Relaxed surfaces of MgZr3N4 (I4/mmm)

Miller indices refer to the conventional cell with roughly a = 4.6 Å, c = 9.2 Å. A slab's termination, or an adsorbate's site, needn't be the most stable one. Unless it was free, the lattice is the bulk crystal's, which may come from another functional.

A (301) slab (14 Mg, 56 N and 42 Zr atoms), relaxed in r2SCAN:
112
Lattice="4.5296 0 0 0 27.6806 0 0 0 25.4266" pbc="T T F"
Mg 0 0.331 7.498
N 2.265 0.292 7.502
N 2.265 16.323 7.843
Zr 2.265 2.343 7.944
N 0 2.421 7.852
Zr 0 16.385 7.966
N 2.265 4.594 8.257
N 0 18.433 8.327
Zr 0 4.57 8.404
Zr 2.265 18.429 8.45
N 0 6.771 8.663
N 2.265 20.655 8.703
Zr 2.265 6.808 8.79
Zr 0 20.642 8.823
N 2.265 8.955 9.049
Mg 0 8.957 9.066
N 0 22.814 9.092
Mg 2.265 22.813 9.098
N 0 11.149 9.351
Zr 0 24.942 9.442
N 2.265 24.991 9.358
Zr 2.265 11.113 9.463
Zr 2.265 27.223 9.497
N 0 27.252 9.552
N 2.265 13.355 9.691
Zr 0 13.323 9.783
Zr 2.265 15.554 9.948
N 2.265 1.936 10.03
N 0 15.73 9.962
Zr 0 1.878 10.113
N 0 4.137 10.451
Mg 2.265 4.151 10.534
N 2.265 17.999 10.49
Mg 0 17.996 10.571
N 2.265 6.325 10.865
N 0 20.19 10.897
Zr 0 6.407 10.977
Zr 2.265 20.302 10.992
N 0 8.588 11.314
Zr 2.265 8.581 11.322
Zr 0 22.446 11.349
N 2.265 22.467 11.334
N 2.265 10.875 11.547
N 0 24.757 11.525
Zr 0 10.762 11.634
Zr 2.265 24.712 11.643
N 2.265 26.952 11.82
N 0 13.081 11.858
Mg 2.265 13.064 11.912
Mg 0 26.952 11.861
N 2.265 15.33 12.223
N 0 1.439 12.257
Zr 2.265 1.481 12.288
Zr 0 15.332 12.262
Zr 0 3.749 12.713
N 2.265 3.749 12.713
N 0 17.589 12.713
Zr 2.265 17.589 12.713
Zr 2.265 6.017 13.138
N 0 6.059 13.17
Zr 0 19.846 13.165
N 2.265 19.848 13.204
Mg 2.265 22.114 13.515
Mg 0 8.226 13.566
N 2.265 8.226 13.607
N 0 22.097 13.568
Zr 2.265 10.466 13.784
Zr 0 24.416 13.792
N 0 10.421 13.901
N 2.265 24.303 13.879
Zr 0 12.732 14.077
N 2.265 12.711 14.093
N 0 26.59 14.112
Zr 2.265 26.597 14.105
Zr 0 1.09 14.45
Zr 2.265 14.876 14.435
N 0 14.988 14.53
N 2.265 1.173 14.562
Mg 2.265 3.347 14.892
Mg 0 17.181 14.856
N 2.265 17.179 14.937
N 0 3.361 14.976
Zr 0 5.619 15.314
N 2.265 5.561 15.397
N 0 19.448 15.464
Zr 2.265 19.624 15.479
Zr 0 21.855 15.643
N 2.265 21.823 15.736
N 0 7.926 15.874
Zr 2.265 7.955 15.929
Zr 0 10.236 15.985
Zr 2.265 24.065 15.963
N 2.265 10.187 16.069
N 0 24.029 16.076
N 0 12.364 16.335
Mg 2.265 12.365 16.329
Mg 0 26.221 16.36
N 2.265 26.223 16.377
Zr 2.265 0.689 16.636
Zr 0 14.536 16.604
N 2.265 14.523 16.723
N 0 0.727 16.764
Zr 0 2.927 17.023
Zr 2.265 16.749 16.976
N 0 16.745 17.1
N 2.265 2.904 17.169
Zr 2.265 5.154 17.483
Zr 0 18.793 17.46
N 0 5.076 17.575
N 2.265 18.855 17.584
Mg 0 7.167 17.929
N 2.265 7.206 17.924

A (301) slab (14 Mg, 56 N and 42 Zr atoms), relaxed in r2SCAN:
112
Lattice="4.5296 0 0 0 27.6806 0 0 0 25.4266" pbc="T T F"
N 2.265 4.815 7.37
Zr 0 4.76 7.52
N 0 6.81 7.859
N 2.265 20.755 7.885
Zr 0 20.872 7.921
Zr 2.265 6.893 7.983
Mg 0 9.089 8.344
N 2.265 9.08 8.293
N 0 22.833 8.302
Mg 2.265 22.868 8.357
N 2.265 25.021 8.595
N 0 11.28 8.688
Zr 0 25.039 8.733
Zr 2.265 11.234 8.775
N 0 27.251 8.937
N 2.265 13.484 9.032
Zr 2.265 27.23 9.073
Zr 0 13.461 9.197
Zr 0 1.748 9.342
N 2.265 1.794 9.26
N 0 15.677 9.449
Mg 2.265 3.997 9.467
N 0 4.135 9.536
Zr 2.265 15.691 9.561
N 2.265 17.882 9.824
Mg 0 17.818 9.85
N 0 20.121 9.913
N 2.265 6.395 10.038
Zr 2.265 20.076 10.002
Zr 0 6.423 10.137
N 0 8.641 10.529
N 2.265 22.417 10.527
Zr 2.265 8.64 10.563
Zr 0 22.431 10.574
N 0 24.713 10.824
N 2.265 10.936 10.878
Zr 2.265 24.627 10.912
Zr 0 10.824 10.959
N 2.265 26.921 11.123
Mg 0 26.916 11.207
N 0 13.1 11.256
Mg 2.265 13.09 11.348
N 0 1.461 11.433
Zr 2.265 1.534 11.543
N 2.265 15.281 11.617
Zr 0 3.754 11.809
Zr 0 15.344 11.763
N 2.265 3.754 11.863
N 0 17.572 12.05
Zr 2.265 17.571 12.055
N 0 6.039 12.304
Zr 2.265 5.979 12.269
Zr 0 19.813 12.348
N 2.265 19.859 12.27
Mg 0 8.239 12.713
N 2.265 8.239 12.713
N 0 22.079 12.713
Mg 2.265 22.079 12.713
N 0 10.438 13.123
Zr 0 24.344 13.079
Zr 2.265 10.498 13.157
N 2.265 24.298 13.157
N 0 26.585 13.376
Zr 2.265 26.587 13.372
Zr 0 12.723 13.617
N 2.265 12.723 13.564
Zr 0 1.133 13.663
N 2.265 1.196 13.81
Zr 2.265 14.944 13.884
N 0 15.016 13.994
Mg 2.265 3.388 14.079
N 0 3.377 14.171
Mg 0 17.242 14.22
N 2.265 17.237 14.303
N 2.265 5.541 14.548
Zr 0 5.653 14.467
Zr 2.265 19.53 14.514
N 0 19.445 14.603
N 0 7.836 14.897
Zr 2.265 7.837 14.864
Zr 0 21.726 14.853
N 2.265 21.74 14.9
Zr 0 10.054 15.29
N 2.265 10.082 15.389
Zr 2.265 24.082 15.425
N 0 24.036 15.514
Mg 0 26.34 15.577
N 2.265 26.276 15.602
Zr 2.265 0.786 15.866
N 0 12.342 15.891
N 0 0.8 15.978
Mg 2.265 12.48 15.96
Zr 0 14.729 16.085
Zr 0 3.016 16.229
N 2.265 14.683 16.167
N 2.265 2.994 16.395
Zr 2.265 16.927 16.353
N 0 16.906 16.49
N 0 5.197 16.739
Zr 2.265 5.243 16.652
Zr 0 19.119 16.693
N 2.265 19.137 16.832
Mg 0 7.389 17.082
N 2.265 7.397 17.134
N 0 21.325 17.125
Mg 2.265 21.289 17.069
Zr 2.265 9.585 17.444
Zr 0 23.286 17.506
N 2.265 23.403 17.541
N 0 9.667 17.568
Zr 0 11.718 17.906
N 2.265 11.662 18.057

A (301) slab (7 Mg, 28 N and 21 Zr atoms), relaxed in r2SCAN with the first 20 atoms held:
56
Lattice="4.5296 0 0 -2.2648 13.8403 0 0 0 25.0594" pbc="T T F"
N 2.265 6.333 10.846
Zr 0 6.364 10.851
N 0 8.609 11.224
Zr 2.265 8.609 11.224
Zr 0 10.854 11.596
N 2.265 10.885 11.601
N 0 13.099 11.969
Mg 2.265 13.099 11.969
N 0 1.473 12.336
Zr 2.265 1.504 12.341
Zr 0 3.749 12.713
N 2.265 3.749 12.713
N 0 6.025 13.091
Zr 2.265 5.994 13.086
Mg 0 8.239 13.458
N 2.265 8.239 13.458
N 0 10.453 13.825
Zr 2.265 10.484 13.83
Zr 0 12.728 14.203
N 2.265 12.728 14.203
Mg 0 0.3 7.546
N 2.265 0.252 7.559
N 0 2.382 7.861
Zr 2.265 2.314 7.97
N 2.265 4.562 8.249
Zr 0 4.533 8.375
N 0 6.759 8.575
Zr 2.265 6.775 8.732
Mg 0 8.966 9.027
N 2.265 8.976 9.015
N 0 11.17 9.376
Zr 2.265 11.128 9.473
Zr 0 13.393 9.551
N 2.265 13.413 9.625
Zr 0 1.868 10.146
N 2.265 1.918 10.069
N 0 4.129 10.454
Mg 2.265 4.136 10.518
Zr 0 1.078 14.514
N 2.265 1.155 14.604
Mg 2.265 3.36 14.879
N 0 3.365 14.967
N 2.265 5.592 15.403
Zr 0 5.739 15.41
Zr 2.265 7.974 15.577
N 0 7.95 15.669
Zr 0 10.168 15.957
N 2.265 10.123 16.09
N 0 12.344 16.416
Mg 2.265 12.349 16.406
Zr 2.265 0.693 16.695
N 0 0.695 16.814
Zr 0 2.942 17.011
N 2.265 2.94 17.138
Zr 2.265 4.998 17.433
N -0.001 5.059 17.562

A (105) slab (14 Mg, 56 N and 42 Zr atoms), relaxed in r2SCAN:
112
Lattice="4.5296 0 0 0 24.4088 0 0 0 26.8242" pbc="T T F"
Mg 0 24.152 7.631
N 2.265 24.2 7.616
N 0 4.933 7.892
N 2.265 17.105 7.91
Zr 2.265 4.907 8.073
Zr 0 17.078 8.075
Zr 0 9.86 8.429
N 2.265 9.954 8.384
N 0 22.228 8.431
Zr 2.265 22.283 8.409
N 2.265 3.019 8.833
N 0 15.18 8.841
Zr 0 3.005 8.924
Zr 2.265 15.155 8.958
N 0 8.042 9.233
Mg 2.265 8.06 9.31
N 2.265 20.237 9.293
Mg 0 20.318 9.295
N 0 0.812 9.511
Zr 2.265 0.883 9.482
N 2.265 13.047 9.566
Zr 0 13.153 9.746
Zr 0 5.927 9.932
N 2.265 5.94 9.931
N 0 18.126 9.923
Zr 2.265 18.195 9.876
N 0 10.926 10.319
Zr 2.265 11.013 10.361
N 2.265 23.13 10.407
Zr 0 23.196 10.513
N 0 3.816 10.867
Mg 2.265 3.769 10.945
Mg 0 16.028 10.943
N 2.265 16.019 10.865
N 2.265 8.846 11.283
N 0 21.061 11.313
Zr 0 8.817 11.373
Zr 2.265 21.037 11.381
Zr 0 1.679 11.711
N 2.265 1.682 11.714
N 0 13.88 11.747
Zr 2.265 13.87 11.765
Zr 2.265 6.737 12.149
Zr 0 18.95 12.145
N 0 6.762 12.178
N 2.265 18.961 12.151
Mg 0 11.796 12.578
N 2.265 11.778 12.559
N 0 23.995 12.592
Mg 2.265 24.046 12.56
N 2.265 4.617 12.929
N 0 16.818 12.914
Zr 0 4.653 12.967
Zr 2.265 16.855 12.971
N 0 9.707 13.399
Zr 2.265 9.706 13.382
Zr 0 21.896 13.443
N 2.265 21.895 13.425
Zr 2.265 2.54 13.857
N 0 2.576 13.895
Zr 0 14.747 13.853
N 2.265 14.784 13.911
N 2.265 7.607 14.233
Mg 2.265 19.806 14.246
Mg 0 7.556 14.265
N 0 19.824 14.265
N 2.265 0.431 14.647
Zr 0 0.456 14.675
N 0 12.641 14.673
Zr 2.265 12.652 14.68
N 0 5.511 15.11
Zr 2.265 5.514 15.113
Zr 0 17.732 15.059
N 2.265 17.722 15.077
Zr 0 10.565 15.443
N 2.265 10.541 15.511
N 0 22.756 15.541
Zr 2.265 22.785 15.451
Mg 0 3.424 15.879
Mg 2.265 15.574 15.881
N 2.265 3.377 15.958
N 0 15.583 15.959
Zr 2.265 8.406 16.311
N 0 8.472 16.417
Zr 0 20.589 16.463
N 2.265 20.676 16.505
N 0 1.253 16.893
Zr 2.265 1.266 16.892
Zr 0 13.407 16.948
N 2.265 13.476 16.902
Zr 2.265 18.449 17.079
Zr 0 6.31 17.342
N 2.265 6.382 17.313
N 0 18.555 17.259
Mg 2.265 11.284 17.529
N 0 11.365 17.531
Mg 0 23.542 17.515
N 2.265 23.56 17.592
Zr 2.265 4.188 17.9
Zr 0 16.447 17.866
N 0 4.174 17.991
N 2.265 16.422 17.983
Zr 0 9.319 18.415
N 2.265 9.374 18.394
N 0 21.648 18.44
Zr 2.265 21.742 18.395
Zr 2.265 14.524 18.749
Zr 0 2.287 18.751
N 2.265 2.26 18.933
N 0 14.497 18.914
N 0 7.402 19.208
Mg 2.265 7.45 19.193
